Relaxed structures: Fdd2 Y3Ge5(001) on Fm-3m La(110)

2 cells of Y3Ge5(001) on 5 of La(110), with [1-10] along [1-11]; the film is strained by +1.9% and −3.6% in the plane and +0.7% along its normal. The learned potential PET-MAD placed the film on the substrate, for up to three pairs of terminations. DFT then relaxed up to 6 Å on each side of the interface, with the rest of the substrate held and the rest of the film rigid, and the same atoms of each slab alone.

The strained slab of Fdd2 Y3Ge5(001) alone (40 Ge and 24 Y atoms), relaxed in r2SCAN+rVV10:
64
Lattice="-7.4313 5.2547 0 -3.7156 -10.5094 0 0 0 25.92" pbc="T T F"
Ge -3.891 -9.021 6.494
Ge -2.033 -3.766 6.494
Ge -7.331 -2.137 6.495
Ge -5.473 3.118 6.495
Y -6.54 -8.206 7.718
Y -2.697 -6.487 7.664
Y -8.524 -4.672 7.664
Y -4.682 -2.952 7.718
Y -0.839 -1.232 7.664
Y -6.666 0.583 7.664
Ge -5.609 -5.579 8.33
Ge -3.751 -0.325 8.33
Ge -3.711 -9.074 8.913
Ge -1.853 -3.819 8.913
Ge -7.51 -2.086 8.915
Ge -5.652 3.169 8.915
Ge -7.366 -6.355 9.995
Ge -3.856 -4.8 9.997
Ge -5.508 -1.1 9.995
Ge -1.998 0.454 9.997
Ge -9.328 -2.951 10.367
Ge -7.471 2.304 10.367
Y -4.76 -7.34 11.287
Y -10.256 -5.578 11.266
Y -6.464 -3.816 11.286
Y -2.902 -2.085 11.287
Y -8.398 -0.323 11.266
Y -4.606 1.438 11.286
Ge -7.538 -6.424 12.44
Ge -3.687 -4.732 12.443
Ge -5.681 -1.169 12.44
Ge -1.829 0.522 12.443
Ge -2.616 -6.871 13.412
Ge -8.605 -4.288 13.416
Ge -0.758 -1.616 13.412
Ge -6.748 0.967 13.416
Ge -6.542 -8.204 13.929
Ge -4.684 -2.949 13.929
Y -5.614 -5.577 14.738
Y -3.757 -0.323 14.738
Y -3.774 -9.125 14.804
Y -1.916 -3.87 14.804
Y -7.448 -2.036 14.806
Y -5.59 3.219 14.806
Ge -2.866 -6.378 15.903
Ge -8.359 -4.784 15.91
Ge -1.008 -1.123 15.903
Ge -6.501 0.471 15.91
Ge -4.875 -7.436 16.982
Ge -6.351 -3.725 16.988
Ge -3.017 -2.182 16.982
Ge -4.493 1.53 16.988
Ge -10.259 -5.579 17.423
Ge -8.401 -0.324 17.423
Y -9.326 -2.953 18.197
Y -7.468 2.302 18.197
Y -7.369 -6.441 18.371
Y -3.853 -4.724 18.365
Y -5.511 -1.186 18.371
Y -1.995 0.531 18.365
Ge -4.535 -7.401 19.413
Ge -6.684 -3.764 19.419
Ge -2.677 -2.146 19.413
Ge -4.826 1.49 19.419
